Relaxed structures from a DFT study of these cases:
- an O vacancy with added Cl near the interface of amorphous Al2O3 on amorphous InGaZnO4
- an O vacancy near the interface of amorphous Al2O3 on amorphous InGaZnO4

They can include metastable forms and reference structures, such as a clean host or a free molecule. Learned potentials proposed many of the starting structures, and made any amorphous part.

A periodic cell (Al52ClGa20In20O157Zn20, charge +1), relaxed in HSE06:
270
Lattice="11 0 0 0 11 0 0 0 25.6374" pbc="T T T"
O 7.468 9.457 0.204
O 0.217 9.849 0.171
Ga 8.258 3.663 0.294
In 2.451 3.873 0.428
O 5.608 7.177 0.647
Zn 6.955 0.275 0.74
Zn 3.473 0.571 0.658
Ga 5.706 5.275 0.944
In 9.329 9.002 0.918
O 8.899 5.256 1.047
O 5.807 3.195 1.149
In 10.882 6.077 1.101
In 3.488 7.445 1.079
O 1.334 7.667 1.106
O 3.812 5.275 1.321
O 0.307 0.883 1.645
O 2.857 2.162 1.618
O 8.997 2.606 1.649
Zn 10.922 2.825 1.61
O 3.283 9.89 1.681
Zn 1.391 9.602 1.767
O 0.857 4.445 2.11
O 9.598 7.5 2.421
O 8.71 10.438 2.369
O 6.038 0.484 2.538
Ga 5.827 2.324 2.725
O 6.27 5.468 2.76
Ga 10.281 0.161 2.949
Zn 8.429 5.756 2.902
O 4.093 7.603 3.089
Zn 4.245 4.721 3.184
Ga 2.692 2.066 3.429
O 0.389 9.669 3.48
Zn 8.919 2.837 3.573
In 4.052 9.778 3.572
O 4.38 2.849 3.744
O 0.958 6.664 3.743
Ga 10.646 7.928 3.88
O 7.03 2.886 3.997
Ga 0.883 4.794 4.006
In 7.29 10.672 4.043
O 9.708 4.602 4.076
In 5.947 7.068 4.087
O 9.9 1.275 4.304
O 1.326 2.93 4.279
O 2.866 0.446 4.381
O 2.983 5.152 4.535
Zn 2.73 7.079 4.465
O 5.826 9.209 4.503
O 7.882 6.676 4.835
O 2.969 8.85 5.243
Zn 1.452 10.068 5.156
O 8.649 9.841 5.325
Ga 6.199 2.66 5.66
O 10.488 7.969 5.673
O 6.905 0.927 5.774
In 8.666 4.838 5.885
O 5.021 6.715 5.923
Zn 0.203 2.887 5.963
O 0.822 4.832 6.027
In 9.558 0.469 6.207
Zn 3.25 1.065 6.289
In 2.865 4.112 6.329
O 4.505 2.557 6.441
O 9.325 2.732 6.445
In 8.538 8.038 6.414
O 6.83 4.168 6.551
In 4.722 8.634 6.553
Zn 0.291 6.538 6.733
O 0.479 10.636 6.693
O 1.795 2.316 6.985
O 4.462 10.696 7.025
Zn 5.602 5.502 7.362
O 9.37 6.14 7.37
O 6.887 8.827 7.479
In 6.602 10.994 7.622
O 1.421 7.681 7.744
O 3.978 4.506 8.015
Ga 0.728 9.376 8.036
O 8.671 0.437 8.102
In 8.44 2.551 8.448
O 6.316 1.97 8.548
Ga 4.589 2.77 8.514
O 4.344 8.577 8.621
O 10.066 9.069 8.828
O 10.315 3.337 8.925
Ga 3.942 10.49 8.85
In 1.136 2.336 8.997
O 3.465 1.342 9.093
Zn 9.939 5.207 9.087
O 5.643 6.326 9.109
Zn 2.701 7.659 9.141
O 2.182 9.794 9.169
In 6.283 8.277 9.545
O 5.78 10.482 9.621
Cl 7.725 4.534 9.67
O 0.401 0.669 9.914
In 9.56 10.879 10.036
O 1.967 3.834 10.08
Ga 4.673 5.346 10.296
O 10.828 6.389 10.348
Ga 9.779 7.896 10.268
O 4.723 3.484 10.36
O 8.002 7.475 10.376
Zn 6.274 1.275 10.484
O 8.268 1.465 10.546
O 3.153 6.579 10.652
Zn 1.954 10.849 10.811
Ga 3.147 2.972 11.273
In 1.209 5.214 11.543
O 9.897 9.357 11.451
O 2.312 1.456 11.862
Zn 7.534 6.288 11.921
O 3.11 9.602 11.884
In 9.066 2.73 11.963
O 5.401 5.994 11.96
Ga 4.168 7.504 11.979
O 5.654 8.634 12.021
O 5.33 1.276 12.167
O 10.885 3.626 12.165
O 2.94 4.329 12.485
O 8.213 4.601 12.529
Zn 4.849 10.434 12.451
O 10.153 1.114 12.941
Ga 0.987 1.369 13.144
Ga 9.732 8.92 13.227
O 8.189 7.809 13.262
Ga 2.186 9.136 13.434
Zn 4.405 4.951 13.469
O 3.231 7.441 13.507
O 0.497 8.257 13.498
O 0.588 5.582 13.614
Ga 5.953 2.05 13.693
O 7.816 2.208 13.804
Ga 6.575 8.508 13.76
Al 10.947 4.005 13.916
O 5.896 3.852 13.998
O 1.462 10.805 14.002
Al 7.742 4.122 14.14
O 6.169 10.267 14.091
O 1.004 2.692 14.385
Al 0.609 6.931 14.671
O 9.461 9.908 14.725
In 9.31 1.013 14.895
O 9.455 3.893 14.894
O 7.424 5.608 15.114
O 3.082 9.266 15.149
O 4.125 5.737 15.348
Al 3.629 7.546 15.349
O 5.702 7.662 15.255
O 5.291 1.499 15.369
O 1.963 6.771 15.735
O 10.186 7.211 15.658
Al 1.929 10.475 15.723
Al 6.131 10.969 15.702
O 3.055 3.443 15.878
Al 5.799 5.746 15.899
Al 1.38 2.575 16.147
Al 2.467 5.084 16.146
Al 8.617 6.499 16.108
Al 9.837 8.947 16.193
O 7.767 0.337 16.252
O 2.23 1.049 16.336
Al 4.571 2.785 16.439
O 0.68 4.298 16.424
O 8.181 8.233 16.446
O 0.475 9.663 16.418
O 10.517 1.896 16.462
Al 9.82 3.595 16.711
O 5.716 4.125 16.791
O 5.505 9.783 16.83
Al 6.497 8.254 16.965
O 8.042 2.809 17.243
O 8.879 5.145 17.244
O 3.919 7.699 17.312
O 6.588 6.427 17.414
Al 7.248 4.311 17.644
O 2.708 10.197 17.716
Al 7.861 1.166 17.807
O 4.278 1.943 17.945
O 2.569 5.254 17.906
Al 4.166 9.337 17.873
O 1.507 2.558 18.13
Al 0.977 9.589 18.12
Al 2.614 1.078 18.174
Al 2.722 6.91 18.378
O 10.253 3.493 18.542
Al 1.09 4.343 18.5
O 10.133 9.078 18.511
O 1.347 7.96 18.61
O 6.454 0.549 18.681
Al 10.859 1.797 18.708
O 6.701 8.518 18.749
O 9.296 0.804 18.757
O 0.823 0.193 18.869
O 0.056 5.762 18.853
Al 9.414 5.049 19.217
Al 7.158 6.798 19.172
O 7.401 4.74 19.347
Al 10.647 7.43 19.277
O 8.892 6.835 19.363
Al 5.081 1.514 19.49
Al 9.443 10.286 19.642
O 4.518 9.36 19.656
Al 6.347 9.981 19.816
O 3.32 0.891 19.904
O 3.436 6.766 19.983
O 1.806 4.275 20.305
O 5.915 6.401 20.386
O 0.394 1.887 20.495
O 5.927 2.807 20.473
O 7.965 10.181 20.521
Al 0.924 0.176 20.741
Al 6.106 4.625 20.78
Al 4.814 7.778 20.763
O 5.541 0.356 20.907
O 9.726 4.693 20.934
O 2.037 9.754 20.858
Al 2.902 5.465 21.04
O 0.067 7.452 21
Al 3.721 10.473 20.962
O 10.408 10.315 21.074
Al 1.268 3.024 21.431
O 6.164 8.796 21.483
O 4.325 4.566 21.65
Al 6.544 1.665 21.814
Al 0.026 5.751 21.792
Al 1.631 8.147 21.752
O 3.575 8.252 22.021
Al 7.559 9.625 22.143
O 8.204 2.33 22.225
O 1.792 6.273 22.152
O 7.142 4.837 22.288
Al 8.825 4.175 22.371
O 2.633 2.442 22.483
O 0.944 0.414 22.554
O 0.404 3.973 22.609
O 3.836 10.942 22.77
Al 4.089 3.342 22.908
Al 10.568 10.187 22.859
O 6.978 0.11 23.04
O 9.016 9.045 22.989
O 5.545 2.351 23.147
O 9.735 5.893 23.071
Al 2.417 0.839 23.289
O 0.729 8.807 23.256
O 4.997 6.455 23.641
Al 4.096 7.913 23.637
Al 6.539 5.747 23.673
Al 9.227 7.416 23.718
Al 8.621 1.663 23.825
Al 5.32 10.843 23.754
O 9.927 0.489 24.161
O 9.258 3.497 24.177
O 7.535 7.144 24.195
O 5.295 9.131 24.24
Al 0.03 3.905 24.285
O 3.996 3.444 24.684
O 2.795 8.023 24.791
O 2.094 0.506 24.946
Al 5.654 2.601 25.029
O 6.645 4.581 25.047
Al 0.996 8.339 24.975
O 7.464 1.936 25.171
O 0.946 5.115 25.16
O 10.227 7.595 25.178
Al 6.471 8.198 25.165
O 5.168 0.777 25.284
O 0.519 2.548 25.301
Al 0.374 0.703 25.432

A periodic cell (Al52ClGa20In20O157Zn20, charge +3), relaxed in HSE06:
270
Lattice="11 0 0 0 11 0 0 0 25.6374" pbc="T T T"
O 0.242 9.863 0.212
Ga 8.284 3.66 0.271
O 7.494 9.455 0.253
In 2.493 3.863 0.441
Zn 6.931 0.269 0.68
Zn 3.503 0.571 0.666
O 5.638 7.183 0.677
Ga 5.731 5.279 0.933
O 8.938 5.236 1.049
In 9.361 9.023 0.953
O 5.83 3.204 1.137
In 10.901 6.082 1.078
In 3.511 7.434 1.076
O 1.359 7.665 1.121
O 3.842 5.265 1.348
O 9.026 2.576 1.62
Zn 10.944 2.84 1.594
O 0.367 0.907 1.685
O 2.989 2.183 1.679
O 3.313 9.913 1.714
Zn 1.431 9.593 1.784
O 0.874 4.446 2.139
O 9.619 7.484 2.43
O 6.079 0.47 2.503
O 8.803 10.433 2.476
Ga 5.938 2.309 2.678
O 6.294 5.443 2.766
Zn 8.457 5.727 2.89
Ga 10.369 0.187 3.012
O 4.117 7.614 3.09
Zn 4.311 4.693 3.198
Ga 2.834 2.025 3.476
Zn 8.971 2.81 3.524
O 0.437 9.659 3.511
In 4.086 9.769 3.597
O 1.005 6.691 3.799
O 4.557 2.811 3.853
Ga 10.666 7.925 3.875
O 7.118 2.836 3.982
Ga 0.99 4.824 3.991
In 5.97 7.08 4.042
In 7.302 10.676 4.039
O 9.695 4.563 4.088
O 2.906 0.421 4.44
O 10.075 1.334 4.401
O 1.542 2.968 4.352
O 3.033 5.148 4.536
Zn 2.796 7.072 4.488
O 5.863 9.193 4.524
O 7.87 6.654 4.846
Zn 1.488 9.99 5.171
O 3.025 8.823 5.294
O 8.61 9.907 5.42
Ga 6.004 2.613 5.51
O 6.712 0.901 5.716
O 10.443 7.98 5.667
Zn 0.151 2.809 5.756
In 8.592 4.78 5.842
O 5.059 6.717 5.906
O 0.763 4.809 5.987
In 9.632 0.447 6.285
In 2.74 4.027 6.293
Zn 3.093 0.983 6.403
In 8.492 8.037 6.391
O 4.361 2.483 6.483
O 6.761 4.042 6.518
O 9.365 2.728 6.578
In 4.767 8.609 6.597
Zn 0.258 6.527 6.658
O 0.538 10.597 6.712
O 1.611 2.287 7.058
O 4.386 10.632 7.12
Zn 5.459 5.363 7.186
O 9.293 6.108 7.338
O 6.879 8.825 7.524
In 6.564 10.996 7.571
O 1.365 7.635 7.751
O 3.873 4.525 7.949
O 8.607 0.453 8.112
Ga 0.719 9.346 8.062
In 8.251 2.568 8.402
O 6.25 1.976 8.531
Ga 4.505 2.768 8.451
O 4.457 8.362 8.708
O 10.056 9.091 8.854
Ga 3.953 10.469 8.937
In 0.755 2.467 8.958
Zn 9.84 5.375 9.046
O 5.986 5.862 9.133
Zn 2.696 7.574 9.076
O 3.486 1.322 9.222
O 2.224 9.717 9.175
O 9.889 3.483 9.29
Cl 7.242 4.895 9.614
O 5.768 10.497 9.623
In 6.329 8.392 9.66
O 0.318 0.665 9.778
O 1.841 3.772 10.043
In 9.465 10.922 10.058
O 4.696 3.407 10.276
Ga 9.782 7.949 10.308
O 10.773 6.402 10.377
O 7.997 7.482 10.375
Zn 6.183 1.33 10.495
O 8.173 1.537 10.54
O 3.159 6.612 10.638
Ga 4.377 5.159 10.73
Zn 1.888 10.838 10.728
Ga 3.094 2.759 11.076
O 9.855 9.409 11.466
In 1.122 5.141 11.553
O 2.216 1.371 11.824
Ga 4.136 7.631 11.949
O 3.124 9.557 11.865
In 9.103 2.732 11.972
O 5.401 6.08 11.984
Zn 7.528 6.347 12.018
O 5.688 8.689 11.97
O 5.226 1.312 12.169
O 3.155 4.363 12.151
O 10.902 3.607 12.295
O 8.163 4.588 12.426
Zn 4.814 10.465 12.496
O 10.103 1.048 12.895
Ga 0.924 1.296 13.136
O 8.18 7.852 13.254
Ga 9.739 8.961 13.251
O 0.485 8.238 13.446
Ga 2.178 9.118 13.431
Zn 4.33 4.963 13.55
O 3.241 7.428 13.496
O 0.719 5.56 13.602
Ga 5.915 2.074 13.681
O 7.78 2.211 13.755
Ga 6.569 8.541 13.773
O 5.873 3.881 13.946
O 1.446 10.761 13.999
Al 0.049 4.011 14.111
Al 7.728 4.13 14.079
O 6.136 10.292 14.085
O 1.079 2.604 14.341
Al 0.619 6.933 14.645
O 9.469 9.928 14.75
In 9.267 1.033 14.885
O 9.412 3.86 14.85
O 7.427 5.629 15.054
O 3.113 9.279 15.12
O 5.704 7.674 15.242
O 5.272 1.524 15.359
O 4.119 5.751 15.352
Al 3.633 7.561 15.355
O 10.181 7.213 15.609
O 1.962 6.807 15.728
Al 1.952 10.467 15.727
Al 6.102 10.993 15.708
O 3.061 3.47 15.846
Al 5.812 5.763 15.88
Al 1.401 2.565 16.108
O 0.637 4.312 16.08
Al 2.413 5.097 16.118
Al 8.611 6.509 16.081
O 7.742 0.365 16.239
Al 9.856 8.947 16.209
O 2.251 1.048 16.33
O 10.518 1.91 16.433
Al 4.568 2.81 16.438
O 8.193 8.243 16.433
O 0.502 9.643 16.41
Al 9.788 3.594 16.681
O 5.732 4.141 16.762
O 5.505 9.784 16.824
Al 6.515 8.269 16.965
O 8.053 2.821 17.249
O 8.887 5.155 17.211
O 3.917 7.69 17.308
O 6.611 6.436 17.39
Al 7.255 4.328 17.636
O 2.722 10.196 17.701
Al 7.857 1.176 17.805
O 4.279 1.974 17.944
O 2.481 5.247 17.876
Al 4.174 9.327 17.878
O 1.51 2.609 18.069
Al 0.994 9.596 18.116
Al 2.621 1.09 18.162
Al 2.711 6.901 18.371
O 10.293 3.525 18.499
O 10.145 9.095 18.497
O 1.352 7.968 18.619
O 6.452 0.558 18.674
O 9.307 0.816 18.737
Al 10.865 1.808 18.669
Al 1.12 4.33 18.659
O 6.706 8.525 18.744
O 0.85 0.221 18.838
O 0.08 5.763 18.894
Al 9.421 5.064 19.215
Al 7.172 6.807 19.166
O 7.423 4.758 19.337
O 8.909 6.849 19.342
Al 10.659 7.445 19.288
Al 5.088 1.534 19.487
Al 9.451 10.301 19.634
O 4.523 9.364 19.657
Al 6.353 9.991 19.817
O 3.322 0.908 19.893
O 3.449 6.747 19.965
O 1.861 4.254 20.349
O 5.931 6.41 20.381
O 0.424 1.917 20.456
O 5.945 2.823 20.468
O 7.975 10.192 20.513
Al 0.945 0.2 20.721
Al 6.126 4.638 20.787
Al 4.824 7.783 20.755
O 5.546 0.372 20.903
O 9.742 4.703 20.932
O 2.051 9.769 20.856
O 0.067 7.479 21.014
Al 3.733 10.493 20.953
Al 2.93 5.483 21.074
O 10.427 10.343 21.059
Al 1.285 3.004 21.468
O 6.172 8.809 21.479
O 4.353 4.587 21.674
Al 6.564 1.677 21.807
Al 0.027 5.772 21.799
Al 1.641 8.165 21.758
O 3.583 8.229 22.021
Al 7.577 9.629 22.136
O 8.227 2.338 22.225
O 1.79 6.283 22.153
O 7.167 4.849 22.289
Al 8.848 4.178 22.373
O 0.958 0.457 22.537
O 2.659 2.446 22.508
O 0.409 3.971 22.615
Al 10.587 10.21 22.848
O 3.846 10.933 22.766
Al 4.113 3.352 22.916
O 7 0.117 23.034
O 9.038 9.06 22.982
O 5.565 2.357 23.142
O 9.749 5.903 23.082
Al 2.434 0.836 23.296
O 0.755 8.843 23.266
Al 4.119 7.924 23.641
Al 6.567 5.763 23.674
O 5.021 6.467 23.68
Al 9.249 7.435 23.723
Al 5.337 10.844 23.734
Al 8.643 1.658 23.82
O 9.959 0.495 24.174
O 9.29 3.491 24.186
O 7.559 7.159 24.207
O 5.324 9.14 24.25
Al 0.062 3.9 24.294
O 4.025 3.452 24.693
O 2.817 8.042 24.803
O 2.118 0.505 24.959
Al 5.678 2.605 25.014
O 6.679 4.591 25.046
Al 1.018 8.362 24.983
O 7.479 1.938 25.16
O 0.983 5.103 25.177
O 10.252 7.616 25.186
Al 6.494 8.204 25.182
O 5.182 0.782 25.267
O 0.568 2.55 25.32
Al 0.401 0.704 25.454

A periodic cell (Al52Ga20In20O158Zn20), relaxed in r2SCAN:
270
Lattice="11 0 0 0 11 0 0 0 25.6374" pbc="T T T"
O 0.277 9.835 0.174
Ga 8.229 3.658 0.282
O 7.465 9.438 0.271
In 2.414 3.782 0.475
O 5.539 7.098 0.596
Zn 6.976 0.294 0.729
Zn 3.521 0.553 0.682
In 9.367 8.996 0.942
Ga 5.671 5.207 1.024
O 8.945 5.227 0.982
In 10.905 6.041 1.08
In 3.479 7.391 1.109
O 1.347 7.642 1.12
O 5.801 3.192 1.157
O 3.758 5.187 1.47
O 0.283 0.874 1.637
Zn 10.774 2.773 1.573
O 2.951 2.115 1.702
O 8.858 2.578 1.706
O 3.334 9.896 1.712
Zn 1.451 9.576 1.766
O 0.764 4.332 2.11
O 9.699 7.442 2.397
O 6.223 0.576 2.535
O 8.819 10.347 2.475
O 6.445 5.502 2.689
Ga 6.108 2.425 2.752
Zn 8.415 5.803 2.822
Ga 10.386 0.092 3.021
O 4.089 7.596 3.108
Zn 3.819 4.548 3.312
Ga 2.942 1.999 3.514
O 0.51 9.597 3.512
In 4.08 9.725 3.629
Zn 9.05 2.774 3.676
O 1.062 6.555 3.744
O 4.658 2.776 3.869
Ga 10.724 7.85 3.876
Ga 0.673 4.725 4.019
O 7.199 3.079 4.092
O 9.773 4.597 4.058
In 7.306 10.624 4.088
O 2.134 3.498 4.244
In 5.822 6.809 4.208
O 10.193 1.324 4.316
O 2.89 0.428 4.477
Zn 2.739 7.049 4.517
O 5.857 9.149 4.535
O 7.943 6.66 4.713
O 3.872 5.526 4.95
Zn 1.506 9.979 5.241
O 3.041 8.791 5.328
O 8.688 9.96 5.444
Ga 6.053 2.686 5.588
O 10.441 7.943 5.638
O 6.732 0.953 5.705
In 8.508 4.867 5.78
O 0.901 4.958 6.019
In 9.698 0.61 6.241
In 2.921 4.169 6.312
O 5.757 6.895 6.285
O 9.225 2.822 6.36
In 8.451 8.05 6.402
Zn 3.13 1.067 6.478
O 4.42 2.587 6.537
In 4.85 8.676 6.613
O 6.81 4.056 6.695
O 0.571 10.682 6.725
Zn 0.028 3.373 6.771
Zn 0.175 6.58 6.834
O 1.748 2.427 7.014
O 4.439 10.695 7.095
O 9.275 6.095 7.354
In 6.63 0.09 7.634
Zn 5.755 5.477 7.562
O 6.972 8.986 7.628
O 1.363 7.747 7.718
O 8.686 0.638 8.074
Ga 0.687 9.452 8.113
O 4.019 4.599 8.155
In 8.284 2.767 8.386
Ga 4.538 2.76 8.54
O 6.253 1.99 8.591
O 10.49 3.378 8.665
O 4.393 8.452 8.682
O 9.997 9.087 8.799
Ga 3.956 10.439 8.918
O 3.375 1.316 9.026
In 1.252 2.263 9.133
Zn 2.637 7.665 9.108
Zn 9.787 5.179 9.201
O 2.218 9.726 9.196
O 5.891 6.12 9.387
In 6.305 8.283 9.65
O 0.376 0.517 9.75
O 5.7 10.511 9.714
O 8.236 4.195 9.861
In 9.461 10.908 10.019
O 2.089 3.852 10.103
Ga 4.429 5.237 10.155
O 10.861 6.406 10.274
O 8.045 7.364 10.291
Ga 9.78 7.895 10.272
O 4.734 3.373 10.404
Zn 6.166 1.33 10.538
O 8.119 1.369 10.595
O 3.035 6.554 10.605
Zn 1.865 10.753 10.825
Zn 7.261 5.625 11.002
Ga 3.186 2.913 11.388
O 9.925 9.379 11.419
In 1.219 5.237 11.5
O 2.127 1.457 11.719
In 8.943 2.885 11.724
O 3.108 9.61 11.848
O 5.206 5.823 11.884
Ga 4.17 7.396 11.938
O 5.657 8.548 11.941
O 10.817 3.678 12.042
O 5.128 1.306 12.194
O 8.042 4.625 12.448
Zn 4.859 10.385 12.409
O 2.843 4.236 12.591
O 10.062 1.172 12.814
Ga 0.878 1.359 13.079
Ga 9.742 8.992 13.212
O 8.287 7.888 13.372
Ga 2.193 9.138 13.394
Zn 4.34 4.94 13.47
O 3.228 7.445 13.47
O 0.508 8.279 13.46
O 0.555 5.583 13.575
Ga 5.877 2.063 13.684
Ga 6.623 8.443 13.689
O 7.728 2.235 13.755
Al 10.878 4.005 13.801
O 1.44 10.822 13.942
O 5.814 3.856 14.045
O 6.13 10.219 14.019
Al 7.666 4.151 14.073
O 0.928 2.695 14.32
Al 0.593 6.942 14.62
O 9.531 10.005 14.718
In 9.241 1.09 14.802
O 9.409 3.914 14.821
O 7.389 5.609 15.099
O 3.066 9.286 15.12
O 5.683 7.66 15.222
O 4.089 5.747 15.342
Al 3.619 7.56 15.32
O 5.23 1.473 15.354
O 10.199 7.237 15.635
Al 6.096 10.945 15.63
O 1.942 6.788 15.696
Al 1.89 10.491 15.665
O 3.013 3.443 15.841
Al 5.768 5.755 15.875
Al 8.623 6.518 16.017
Al 1.331 2.58 16.088
Al 2.438 5.096 16.11
Al 9.831 8.979 16.149
O 7.722 0.347 16.197
O 2.185 1.054 16.308
O 10.481 1.921 16.417
Al 4.54 2.794 16.406
O 0.65 4.309 16.414
O 8.18 8.246 16.419
O 0.482 9.66 16.41
Al 9.79 3.62 16.662
O 5.675 4.137 16.792
O 5.49 9.785 16.799
Al 6.494 8.262 16.93
O 8.014 2.827 17.198
O 8.863 5.177 17.201
O 3.895 7.716 17.292
O 6.545 6.442 17.407
Al 7.228 4.337 17.606
O 2.706 10.225 17.731
Al 7.834 1.175 17.752
O 4.248 1.96 17.925
O 2.551 5.263 17.878
Al 4.158 9.35 17.857
Al 2.59 1.093 18.15
O 1.476 2.563 18.114
Al 0.976 9.601 18.109
Al 2.712 6.917 18.36
O 10.217 3.503 18.516
Al 1.067 4.351 18.46
O 10.127 9.092 18.517
O 1.341 7.97 18.607
O 6.436 0.562 18.66
O 9.264 0.816 18.729
Al 10.829 1.812 18.691
O 6.706 8.545 18.724
O 0.04 5.772 18.841
O 0.796 0.203 18.865
Al 7.145 6.819 19.145
Al 9.393 5.056 19.198
O 7.399 4.743 19.322
Al 10.632 7.443 19.264
O 8.877 6.846 19.366
Al 5.064 1.535 19.467
O 4.515 9.366 19.649
Al 9.431 10.304 19.63
Al 6.343 10.001 19.79
O 3.298 0.916 19.903
O 3.424 6.775 19.972
O 1.795 4.279 20.283
O 5.909 6.41 20.367
O 0.366 1.898 20.494
O 5.923 2.816 20.458
O 7.952 10.195 20.519
Al 0.914 0.189 20.734
Al 6.105 4.635 20.76
Al 4.805 7.782 20.762
O 2.031 9.765 20.85
O 5.527 0.366 20.894
O 9.718 4.698 20.923
Al 3.716 10.491 20.949
Al 2.894 5.465 21.021
O 0.059 7.462 20.994
O 10.393 10.332 21.076
Al 1.266 3.03 21.414
O 6.155 8.792 21.491
O 4.315 4.564 21.628
Al 1.634 8.15 21.739
Al 6.527 1.671 21.803
Al 0.017 5.758 21.78
O 3.566 8.255 22.025
O 1.787 6.271 22.144
Al 7.554 9.619 22.136
O 8.2 2.317 22.209
O 7.142 4.837 22.278
Al 8.819 4.162 22.355
O 2.631 2.449 22.481
O 0.948 0.416 22.564
O 0.405 3.973 22.601
O 3.84 10.937 22.773
Al 4.077 3.367 22.916
Al 10.568 10.18 22.855
O 6.97 0.102 23.042
O 9.009 9.034 22.992
O 5.541 2.379 23.141
O 9.737 5.888 23.078
O 0.739 8.809 23.25
Al 2.427 0.847 23.292
O 4.98 6.416 23.577
Al 4.099 7.884 23.636
Al 6.529 5.73 23.681
Al 9.213 7.406 23.73
Al 8.626 1.648 23.811
Al 5.319 10.81 23.762
O 9.93 0.469 24.176
O 9.264 3.477 24.163
O 7.525 7.126 24.229
Al 0.033 3.908 24.278
O 5.299 9.103 24.261
O 3.977 3.439 24.706
O 2.8 7.997 24.796
O 2.129 0.54 24.966
Al 5.654 2.609 25.022
O 6.618 4.549 25.041
Al 1.012 8.321 24.965
O 7.465 1.927 25.154
O 0.986 5.101 25.15
O 10.241 7.595 25.172
Al 6.466 8.178 25.214
O 5.182 0.771 25.278
O 0.514 2.541 25.309
Al 0.395 0.682 25.438
